Relaxed structures from a DFT study of SiH4 adsorbed on a free monolayer of WSe2

They can include metastable forms and reference structures, such as a clean host or a free molecule. Learned potentials proposed many of the starting structures, and made any amorphous part.

A slab (H4Se32SiW16), relaxed in r2SCAN+rVV10 with the first atom held:
53
Lattice="13.1999 0 0 -6.5999 11.4314 0 0 0 20" pbc="T T F"
Se 1.65 0.953 5
Se 4.95 0.952 5.002
Se 8.249 0.952 5.002
Se 11.549 0.953 4.999
Se 0 3.81 5.002
Se 3.3 3.809 5.001
Se 6.6 3.809 5.002
Se 9.899 3.81 5.002
Se -1.65 6.667 5.002
Se 1.649 6.667 5.001
Se 4.949 6.666 4.999
Se 8.25 6.667 5
Se -3.299 9.525 4.999
Se 0 9.525 5.001
Se 3.298 9.525 4.999
Se 6.6 9.525 4.998
W 0 1.903 6.665
W 3.299 1.904 6.666
W 6.6 1.904 6.666
W 9.9 1.904 6.666
W -1.651 4.762 6.666
W 1.65 4.762 6.666
W 4.95 4.762 6.665
W 8.25 4.763 6.666
W -3.301 7.62 6.665
W 0 7.62 6.666
W 3.3 7.62 6.664
W 6.599 7.618 6.663
W -4.948 10.479 6.662
W -1.65 10.478 6.665
W 1.65 10.477 6.665
W 4.947 10.479 6.661
Se 1.649 0.95 8.331
Se 4.949 0.951 8.33
Se 8.25 0.951 8.33
Se 11.55 0.95 8.33
Se 0 3.809 8.33
Se 3.3 3.81 8.331
Se 6.599 3.81 8.331
Se 9.899 3.81 8.331
Se -1.651 6.668 8.33
Se 1.65 6.668 8.33
Se 4.95 6.668 8.33
Se 8.249 6.668 8.331
Se -3.301 9.525 8.33
Se 0 9.525 8.33
Se 3.301 9.525 8.33
Se 6.599 9.527 8.318
H 6.435 7.811 11.197
H -5.159 9.614 11.378
H 5.67 10.081 11.55
Si 6.737 9.101 11.864
H 6.803 8.893 13.331

A slab (H4Se32SiW16), relaxed in r2SCAN+rVV10 with the first atom held:
53
Lattice="13.1999 0 0 -6.5999 11.4314 0 0 0 20" pbc="T T F"
Se 1.65 0.953 5
Se 4.952 0.952 5
Se 8.25 0.953 5.002
Se 11.55 0.953 5.001
Se 0 3.811 5
Se 3.3 3.812 5
Se 6.6 3.81 5.001
Se 9.9 3.81 5.002
Se -1.65 6.669 5.001
Se 1.65 6.669 5.001
Se 4.95 6.668 5.001
Se 8.25 6.668 5.001
Se -3.299 9.526 5
Se 0 9.526 5.002
Se 3.3 9.527 5.002
Se 6.599 9.526 4.999
W -0.001 1.907 6.665
W 3.302 1.907 6.663
W 6.6 1.905 6.666
W 9.9 1.905 6.666
W -1.65 4.763 6.665
W 1.65 4.763 6.665
W 4.95 4.763 6.665
W 8.25 4.763 6.666
W -3.3 7.621 6.666
W 0 7.621 6.666
W 3.3 7.621 6.666
W 6.6 7.621 6.665
W -4.95 10.477 6.663
W -1.65 10.479 6.666
W 1.65 10.479 6.666
W 4.951 10.479 6.666
Se 1.652 0.953 8.321
Se 4.949 0.953 8.33
Se 8.25 0.953 8.331
Se 11.551 0.953 8.332
Se 0 3.811 8.33
Se 3.3 3.81 8.33
Se 6.6 3.811 8.33
Se 9.9 3.811 8.331
Se -1.65 6.668 8.33
Se 1.65 6.668 8.33
Se 4.95 6.668 8.33
Se 8.25 6.669 8.33
Se -3.301 9.527 8.331
Se 0 9.526 8.33
Se 3.301 9.526 8.33
Se 6.6 9.525 8.329
H 0.331 2.088 11.22
H -5.984 11.117 11.316
H 2.52 1.145 11.651
Si 1.065 0.981 11.881
H 0.788 1.006 13.338
